Relaxed surfaces of PdBe2Se2S (P-4m2)

Miller indices refer to the conventional cell with roughly a = 3.6 Å, c = 16.5 Å. A slab's termination, or an adsorbate's site, needn't be the most stable one. Unless it was free, the lattice is the bulk crystal's, which may come from another functional.

A (116) slab (24 Be, 12 Pd, 12 S and 24 Se atoms), relaxed in r2SCAN:
72
Lattice="5.0835 0 0 0 22.4383 0 0 0 24.3594" pbc="T T F"
Se 0.074 9.71 6.975
Se 2.506 13.836 7.42
Se 5.049 2.585 7.47
S 0.01 6.049 7.467
Pd 1.576 11.629 7.541
Se 5.081 17.958 7.701
S 0.003 21.432 7.728
Be 0.849 7.876 7.771
Pd 1.093 15.783 7.854
Be 1.029 4.38 8
Be 0.913 0.764 8.083
Be 1.036 19.757 8.22
Se 2.619 7.949 9.001
Be 3.837 6.102 9.135
Pd 3.871 10.087 9.079
S 2.583 4.383 9.347
Se 0.047 12.12 9.267
Se 2.583 0.858 9.448
Be 3.867 2.674 9.357
Pd 3.895 14.218 9.376
Be 3.841 21.463 9.418
Be 3.891 18.049 9.536
S 2.588 19.747 9.565
Se 2.579 16.242 9.651
Se 0.032 6.214 10.971
Be 1.296 4.396 11.08
Pd 1.371 8.288 11.106
S 0.033 2.663 11.153
Se 2.642 10.363 11.188
Be 1.315 0.95 11.29
Pd 1.304 12.394 11.323
S 0.023 18.01 11.341
Be 1.298 19.741 11.292
Se 0.025 21.57 11.271
Se 0.044 14.505 11.505
Be 1.307 16.301 11.488
Be 3.849 2.663 12.872
Se 2.585 4.458 12.855
S 2.565 0.953 13.019
Pd 3.846 6.569 13.036
Be 3.856 18.013 13.069
Se 2.567 19.832 13.088
Be 3.839 21.661 13.067
Se 0.1 8.601 13.172
S 2.575 16.3 13.207
Pd 3.913 10.676 13.253
Be 3.838 14.567 13.279
Se 2.574 12.749 13.389
Se 0.038 2.721 14.709
Be 1.35 0.915 14.824
S 0.046 21.655 14.794
Se 0.041 18.105 14.912
Be 1.299 19.939 14.942
Pd 1.354 4.746 14.984
S 0.042 14.58 15.012
Be 1.325 16.289 15.003
Se 2.589 6.844 15.092
Be 1.295 12.862 15.224
Pd 1.329 8.877 15.281
Se 0.077 11.014 15.358
Be 3.578 21.644 16.14
Be 3.455 18.2 16.276
Be 3.571 14.583 16.36
Pd 3.635 3.181 16.506
Be 3.391 11.087 16.588
S 2.545 19.969 16.631
Se 2.539 1.005 16.658
Pd 4.118 7.334 16.818
Se 5.048 5.128 16.939
S 2.552 12.914 16.892
Se 2.507 16.378 16.89
Se 2.616 9.253 17.385

A (100) slab (12 Be, 6 Pd, 6 S and 12 Se atoms), relaxed in r2SCAN with the first 12 atoms held:
36
Lattice="3.5946 0 0 0 16.459 0 0 0 23.2665" pbc="T T F"
Se 0 0 10.735
Pd 1.797 1.625 10.735
Se 0 3.3 10.735
Be 1.797 6.923 10.735
Se 0 8.229 10.735
Be 1.797 11.886 10.735
Se 0 13.159 10.735
Be 0 4.573 12.532
S 1.797 5.749 12.532
Be 0 9.536 12.532
S 1.797 10.71 12.532
Pd 0 14.834 12.532
Se 0 8.286 7.035
Se 0 13.211 6.952
Se 0 3.347 7.063
Se 0 0.093 7.172
Be 1.797 7.282 7.644
Pd 1.797 1.721 7.655
Be 1.797 12.316 7.687
Be 0 4.553 8.884
Be 0 9.538 8.877
Pd 0 14.855 8.852
S 1.797 5.737 8.987
S 1.797 10.714 8.986
Pd 1.797 1.58 14.33
Se 0 3.249 14.343
Be 1.797 6.917 14.333
Se 0 8.217 14.335
Be 1.797 11.857 14.343
Se 0 13.141 14.311
Se 0 16.419 14.386
Be 0 4.891 15.732
Be 0 9.859 15.733
S 1.797 5.79 16.116
S 1.797 10.758 16.141
Pd 0 14.762 16.096

A (201) slab (24 Be, 12 Pd, 12 S and 24 Se atoms), relaxed in r2SCAN with the first 26 atoms held:
72
Lattice="3.5946 0 0 0 33.1136 0 0 0 24.8236" pbc="T T F"
Pd 0 14.551 10.537
Se 0 32.723 10.713
Pd 1.797 1.225 10.89
Se 0 2.891 11.072
Be 0 20.713 11.21
S 1.797 21.882 11.337
Be 1.797 6.492 11.465
Se 0 7.791 11.607
Be 0 25.646 11.749
S 1.797 26.813 11.876
Be 1.797 11.425 12.004
Se 0 12.691 12.142
Pd 0 30.913 12.324
Se 0 15.971 12.5
Pd 1.797 17.587 12.676
Se 0 19.252 12.858
Be 0 3.961 12.996
S 1.797 5.13 13.124
Be 1.797 22.853 13.251
Se 0 24.152 13.393
Be 0 8.895 13.535
S 1.797 10.061 13.663
Be 1.797 27.787 13.79
Se 0 29.052 13.928
Pd 0 14.161 14.11
Se 0 32.333 14.287
Se 0 0.109 7.279
Se 0 3.412 7.375
Pd 1.797 1.716 7.666
S 1.797 22.279 7.806
Se 0 8.238 7.934
Be 0 21.33 8.093
S 1.797 27.261 8.32
Be 1.797 7.173 8.43
Se 0 13.134 8.434
Be 0 26.323 8.613
Pd 0 31.402 8.762
Se 0 16.333 8.92
Be 1.797 12.163 9.044
Be 0 4.34 9.338
Se 0 19.571 9.322
Pd 1.797 17.893 9.351
S 1.797 5.498 9.609
Be 1.797 23.227 9.673
Se 0 24.533 9.821
Be 0 9.281 9.903
S 1.797 10.432 10.145
Be 1.797 28.183 10.21
Se 0 29.452 10.325
Pd 1.797 0.832 14.426
Se 0 2.47 14.669
Be 0 20.251 14.852
S 1.797 21.462 14.866
Be 1.797 6.098 15.042
Se 0 7.386 15.182
Be 0 25.223 15.371
S 1.797 26.425 15.403
Be 1.797 11.038 15.602
Se 0 12.329 15.748
Pd 0 30.457 15.887
Se 0 15.704 15.985
Be 0 3.942 16.239
Pd 1.797 17.275 16.267
Be 1.797 22.849 16.36
Se 0 18.932 16.619
S 1.797 4.794 16.703
Be 0 8.872 16.748
Be 1.797 27.836 16.88
Se 0 23.795 17.075
S 1.797 9.72 17.245
Pd 0 13.937 17.561
Se 0 28.73 17.632

A (101) slab (12 Be, 6 Pd, 6 S and 12 Se atoms), relaxed in r2SCAN with the first 12 atoms held:
36
Lattice="3.5946 0 0 0 16.8469 0 0 0 24.2862" pbc="T T F"
Se 0 16.08 10.652
Be 0 8.933 10.931
Pd 1.797 0.821 10.999
S 1.797 10.08 11.181
Se 0 2.457 11.356
Be 1.797 5.996 12.129
Pd 0 14.109 12.061
Se 0 7.273 12.408
Be 1.797 10.845 13.188
Be 0 3.318 13.383
Se 0 12.089 13.459
S 1.797 4.466 13.634
Se 0 0.105 7.27
Se 0 3.385 7.693
S 1.797 10.874 7.693
Pd 1.797 1.669 7.759
Be 0 9.962 7.879
Pd 0 14.992 8.562
Se 0 7.962 8.775
Be 1.797 6.846 9.146
Be 1.797 11.641 9.691
Be 0 4.001 9.755
Se 0 12.874 9.904
S 1.797 5.161 10.171
Se 0 15.233 14.231
Be 0 8.109 14.521
Pd 1.797 16.843 14.509
S 1.797 9.32 14.61
Se 0 1.622 14.875
Pd 0 13.191 15.594
Be 1.797 5.389 15.692
Se 0 6.609 16.039
Be 1.797 10.48 16.282
Be 0 3.004 16.573
S 1.797 3.77 17.1
Se 0 11.287 17.131

A (100) slab (24 Be, 12 Pd, 12 S and 24 Se atoms), relaxed in r2SCAN with the first 38 atoms held:
72
Lattice="3.5946 0 0 0 32.9179 0 0 0 25.0637" pbc="T T F"
Se 0 0 10.735
Pd 1.797 1.625 10.735
Se 0 3.3 10.735
Be 1.797 6.923 10.735
Se 0 8.229 10.735
Be 1.797 11.886 10.735
Se 0 13.159 10.735
Se 0 16.459 10.735
Pd 1.797 18.084 10.735
Se 0 19.759 10.735
Be 1.797 23.382 10.735
Se 0 24.688 10.735
Be 1.797 28.345 10.735
Se 0 29.618 10.735
Be 0 4.573 12.532
S 1.797 5.749 12.532
Be 0 9.536 12.532
S 1.797 10.71 12.532
Pd 0 14.834 12.532
Be 0 21.032 12.532
S 1.797 22.208 12.532
Be 0 25.995 12.532
S 1.797 27.169 12.532
Pd 0 31.293 12.532
Se 0 0 14.329
Pd 1.797 1.625 14.329
Se 0 3.3 14.329
Be 1.797 6.923 14.329
Se 0 8.229 14.329
Be 1.797 11.886 14.329
Se 0 13.159 14.329
Se 0 16.459 14.329
Pd 1.797 18.084 14.329
Se 0 19.759 14.329
Be 1.797 23.382 14.329
Se 0 24.688 14.329
Be 1.797 28.345 14.329
Se 0 29.618 14.329
Se 0 3.407 7.006
Se 0 8.276 7.035
Se 0 13.24 7.014
Se 0 0.111 7.279
Pd 1.797 1.75 7.473
Be 1.797 7.261 7.645
Be 1.797 12.273 7.665
Be 0 4.541 8.852
Be 0 9.513 8.88
Pd 0 14.768 8.939
S 1.797 22.278 8.94
S 1.797 27.235 8.945
S 1.797 5.733 8.998
S 1.797 10.708 8.984
Pd 0 31.379 8.952
Be 0 21.38 9.316
Be 0 26.341 9.338
Be 0 4.921 15.747
Be 0 9.882 15.726
S 1.797 5.82 16.123
S 1.797 10.776 16.119
Pd 0 14.92 16.111
S 1.797 22.192 16.066
S 1.797 27.167 16.08
Pd 0 31.227 16.125
Be 0 21 16.212
Be 0 25.972 16.184
Be 1.797 23.72 17.419
Be 1.797 28.732 17.399
Pd 1.797 18.209 17.591
Se 0 16.57 17.785
Se 0 24.734 18.029
Se 0 29.699 18.05
Se 0 19.866 18.058
